Relaxed surfaces of Mo2Zn9Ga3 (P-3m1)

Miller indices refer to the conventional cell with roughly a = 5.4 Å, c = 8.7 Å. A slab's termination, or an adsorbate's site, needn't be the most stable one. Unless it was free, the lattice is the bulk crystal's, which may come from another functional.

A (01-11) slab (18 Ga, 12 Mo and 54 Zn atoms), relaxed in r2SCAN:
84
Lattice="5.4209 0 0 0 19.7472 0 0 0 26.97" pbc="T T F"
Zn 1.639 18.507 7.456
Zn 4.405 18.84 7.629
Ga 3.648 1.63 7.752
Zn 4.262 11.451 7.839
Zn 0.873 1.187 7.932
Zn 3.511 9.066 7.946
Zn 1.697 11.18 7.985
Zn 2.398 7.132 8.949
Zn 0.177 16.99 8.853
Ga 1.093 4.877 9.027
Ga 4.28 14.747 9.031
Ga 1.533 14.753 9.024
Ga 3.781 4.906 9.109
Mo 2.93 16.992 9.13
Mo 5.136 7.14 9.153
Zn 0.126 9.756 9.328
Zn 2.692 19.698 9.504
Mo 2.459 2.7 9.69
Zn 5.199 2.662 9.67
Mo 0.18 12.582 9.705
Zn 2.881 12.562 9.724
Zn 1.313 8.301 11.033
Zn 3.875 8.385 11.006
Zn 1.345 18.141 11.011
Zn 4.238 18.207 10.993
Ga 2.786 15.845 11.344
Zn 1.186 1.088 11.415
Ga 5.252 6 11.352
Zn 1.46 10.966 11.402
Zn 4.17 10.985 11.398
Zn 3.917 1.143 11.474
Zn 3.85 3.737 11.775
Zn 1.255 3.756 11.782
Zn 1.379 13.62 11.794
Zn 4.235 13.617 11.781
Mo 2.727 9.361 13.201
Zn 0.023 9.55 13.183
Mo 5.349 19.225 13.189
Zn 2.629 19.408 13.19
Zn 5.314 2.232 13.485
Ga 1.33 7.176 13.494
Ga 4.041 7.181 13.496
Zn 2.779 12.106 13.485
Ga 1.33 17.036 13.476
Ga 4.041 17.031 13.474
Zn 2.629 4.804 13.78
Mo 5.349 4.987 13.781
Zn 0.023 14.662 13.787
Mo 2.727 14.85 13.769
Zn 1.255 0.708 15.188
Zn 3.85 0.727 15.195
Zn 1.379 10.591 15.176
Zn 4.235 10.594 15.189
Zn 3.917 3.321 15.496
Zn 1.186 3.376 15.555
Ga 2.786 8.366 15.626
Zn 1.46 13.246 15.568
Zn 4.17 13.226 15.572
Ga 5.252 18.212 15.618
Zn 1.313 15.911 15.937
Zn 4.238 6.005 15.977
Zn 1.345 6.071 15.959
Zn 3.875 15.826 15.964
Zn 2.881 11.649 17.246
Mo 2.459 1.764 17.28
Zn 5.199 1.803 17.3
Mo 0.18 11.629 17.265
Zn 2.692 4.513 17.466
Zn 0.126 14.456 17.642
Mo 2.93 7.219 17.84
Mo 5.136 17.071 17.817
Ga 1.533 9.458 17.946
Ga 4.28 9.465 17.939
Ga 1.093 19.335 17.943
Ga 3.781 19.305 17.861
Zn 2.398 17.08 18.021
Zn 0.177 7.222 18.117
Zn 0.873 3.277 19.038
Zn 1.697 13.031 18.985
Zn 3.511 15.146 19.024
Zn 4.262 12.76 19.131
Ga 3.648 2.835 19.218
Zn 4.405 5.372 19.341
Zn 1.639 5.704 19.514

A (01-11) slab (9 Ga, 6 Mo and 27 Zn atoms), relaxed in r2SCAN with the first 14 atoms held:
42
Lattice="5.4209 0 0 -2.7104 9.8736 0 0 0 25.6363" pbc="T T F"
Zn -1.411 8.386 11.42
Zn 1.411 8.386 11.42
Zn 1.355 1.116 11.828
Zn 4.066 1.116 11.828
Ga 0 6.053 11.828
Zn 1.411 3.72 12.237
Zn 4.01 3.72 12.237
Mo 2.71 9.37 13.593
Zn 0 9.548 13.57
Zn 0 2.232 13.893
Ga -1.355 7.169 13.893
Ga 1.355 7.169 13.893
Zn 2.71 4.79 14.216
Mo 0 4.968 14.194
Ga 2.71 3.763 7.39
Zn -1.395 6.128 7.422
Zn 1.395 6.128 7.422
Zn -1.39 8.871 7.814
Zn 1.39 8.871 7.814
Zn 1.347 1.608 7.981
Zn 4.074 1.608 7.981
Mo 0 7.097 9.465
Zn 2.71 7.335 9.476
Zn 2.71 0.07 9.738
Ga 1.38 4.891 9.753
Ga 4.041 4.891 9.753
Zn 0 2.53 10.036
Mo 2.71 2.746 10.155
Zn 1.423 0.734 15.584
Zn 3.998 0.734 15.584
Zn 1.335 3.345 15.991
Zn 4.086 3.345 15.991
Ga 2.71 8.375 16.005
Zn -1.29 5.983 16.396
Zn 1.29 5.983 16.396
Mo 2.71 1.747 17.593
Zn 0 1.95 17.818
Zn 2.71 4.462 17.991
Mo 2.71 7.273 18.176
Zn 0 7.2 18.279
Ga -1.351 9.513 18.307
Ga 1.351 9.513 18.307

A (0001) slab (6 Ga, 4 Mo and 18 Zn atoms), relaxed in r2SCAN with the first 14 atoms held:
28
Lattice="5.4209 0 0 -2.7104 4.6946 0 0 0 29.8558" pbc="T T F"
Ga 2.71 0 11.633
Ga -1.355 2.347 11.633
Ga 1.355 2.347 11.633
Mo 2.71 1.565 13.712
Zn 0 1.5 13.88
Zn -1.411 3.945 13.88
Zn 1.411 3.945 13.88
Zn 2.71 0 15.976
Zn -1.355 2.347 15.976
Zn 1.355 2.347 15.976
Zn 1.299 0.75 18.073
Zn 4.122 0.75 18.073
Zn 2.71 3.194 18.073
Mo 0 3.13 18.24
Zn 2.71 0.048 7.335
Zn 1.397 2.323 7.335
Zn 4.024 2.323 7.335
Zn 1.29 0.745 9.441
Zn 4.131 0.745 9.441
Zn 2.71 3.205 9.441
Mo 0 3.13 9.522
Ga -1.351 2.35 20.339
Ga 1.351 2.35 20.339
Ga 0 4.689 20.339
Mo 2.71 1.565 22.276
Zn 0 1.535 22.686
Zn -1.381 3.927 22.686
Zn 1.381 3.927 22.686

A (10-10) slab (18 Ga, 12 Mo and 54 Zn atoms), relaxed in r2SCAN:
84
Lattice="8.6861 0 0 0 10.8418 0 0 0 28.6639" pbc="T T F"
Ga 4.151 8.129 7.275
Zn 0.198 2.716 7.467
Zn 6.659 1.439 8.114
Zn 6.663 3.993 8.113
Zn 6.493 6.845 8.136
Zn 6.49 9.411 8.135
Zn 2.107 0.034 8.615
Zn 2.109 5.385 8.616
Mo 2.31 8.13 8.994
Mo 2.181 2.711 9.07
Ga 4.306 1.39 9.389
Ga 4.308 4.029 9.404
Zn 0.058 9.463 9.448
Zn 0.061 6.797 9.454
Zn 0.043 1.313 9.727
Zn 0.046 4.106 9.735
Ga 4.296 6.752 9.662
Ga 4.295 9.508 9.657
Mo 6.411 0.003 10.372
Mo 6.412 5.418 10.375
Zn 6.562 2.712 10.513
Zn 6.658 8.13 10.508
Zn 2.113 1.418 11.299
Zn 2.123 4.005 11.304
Zn 2.105 6.83 11.275
Zn 2.095 9.43 11.27
Ga 4.333 0.082 11.936
Ga 4.34 5.343 11.953
Zn 8.684 5.468 11.974
Zn 8.676 10.796 11.973
Zn 6.582 1.411 12.704
Zn 6.587 4.014 12.709
Zn 6.563 6.823 12.705
Zn 6.561 9.435 12.701
Zn 2.1 8.133 13.537
Zn 2.098 2.709 13.561
Mo 2.268 5.424 13.589
Mo 2.259 10.839 13.575
Zn 0 1.355 14.332
Ga 4.343 1.355 14.332
Zn 0.003 4.069 14.319
Zn 0 6.776 14.332
Ga 4.343 6.776 14.332
Ga 4.34 9.485 14.298
Zn 8.683 9.483 14.344
Ga 4.346 4.067 14.365
Zn 6.588 0.001 15.103
Mo 6.427 2.713 15.089
Zn 6.586 5.419 15.127
Mo 6.418 8.129 15.075
Zn 2.104 1.3 15.96
Zn 2.126 4.117 15.963
Zn 2.123 6.729 15.959
Zn 2.099 9.538 15.955
Ga 4.353 2.629 16.728
Zn 0.01 2.756 16.691
Zn 0.002 8.084 16.69
Ga 4.346 8.209 16.711
Zn 6.573 1.292 17.365
Zn 6.591 4.122 17.394
Zn 6.581 6.723 17.389
Zn 6.564 9.548 17.36
Zn 2.028 5.422 18.156
Zn 2.124 10.84 18.151
Mo 2.275 2.708 18.292
Mo 2.274 8.134 18.289
Zn 8.643 1.397 18.937
Zn 8.64 9.447 18.928
Ga 4.391 4.044 19.007
Ga 4.39 6.8 19.002
Zn 8.628 4.089 19.216
Zn 8.626 6.755 19.21
Ga 4.38 1.321 19.275
Ga 4.378 9.523 19.26
Mo 6.505 -0.001 19.594
Mo 6.376 5.422 19.67
Zn 6.579 2.676 20.049
Zn 6.577 8.167 20.048
Zn 2.027 1.271 20.55
Zn 2.197 4.142 20.529
Zn 2.193 6.707 20.528
Zn 2.023 9.56 20.551
Zn 8.488 10.836 21.197
Ga 4.535 5.423 21.389

A (11-20) slab (12 Ga, 8 Mo and 36 Zn atoms), relaxed in r2SCAN:
56
Lattice="8.6861 0 0 0 9.3893 0 0 0 25.4218" pbc="T T F"
Ga 5.146 0.988 7.633
Zn 3.313 8.536 7.717
Zn 7.826 1.062 7.809
Zn 0.629 8.334 7.797
Ga 4.185 4.704 8.487
Zn 1.69 1.191 8.618
Zn 6.646 8.236 8.587
Mo 6.232 3.087 8.775
Zn 8.522 4.693 8.796
Mo 2.11 6.301 8.774
Ga 4.08 2.34 9.826
Ga 4.277 7.062 9.791
Zn 1.991 3.892 9.9
Zn 6.364 5.497 9.913
Zn 8.544 2.401 9.989
Zn 8.487 7.01 9.953
Zn 1.979 8.531 10.149
Zn 6.391 0.85 10.153
Zn 1.972 6.13 11.34
Mo 2.113 1.538 11.359
Zn 6.38 3.25 11.355
Mo 6.251 7.844 11.356
Ga 4.182 9.384 11.384
Zn 8.526 9.388 11.39
Zn 1.939 3.92 12.57
Zn 6.42 5.464 12.576
Ga 4.179 2.332 12.726
Zn 8.524 2.345 12.723
Ga 4.179 7.027 12.695
Zn 8.524 7.039 12.699
Zn 6.42 0.769 12.846
Zn 1.939 8.615 12.852
Ga 4.182 4.689 14.038
Zn 8.526 4.693 14.031
Zn 1.972 1.435 14.082
Mo 6.251 3.149 14.066
Mo 2.113 6.233 14.063
Zn 6.38 7.945 14.066
Zn 1.979 3.836 15.272
Zn 6.391 5.545 15.268
Zn 8.544 7.096 15.432
Zn 6.364 0.802 15.509
Zn 8.487 2.315 15.469
Zn 1.991 8.586 15.522
Ga 4.277 2.367 15.63
Ga 4.08 7.035 15.596
Mo 2.11 1.606 16.648
Mo 6.232 7.782 16.647
Zn 8.522 9.387 16.626
Zn 6.646 3.542 16.834
Zn 1.69 5.885 16.804
Ga 4.185 0.009 16.935
Zn 0.629 3.639 17.625
Zn 7.826 5.757 17.613
Zn 3.313 3.841 17.705
Ga 5.146 5.682 17.788
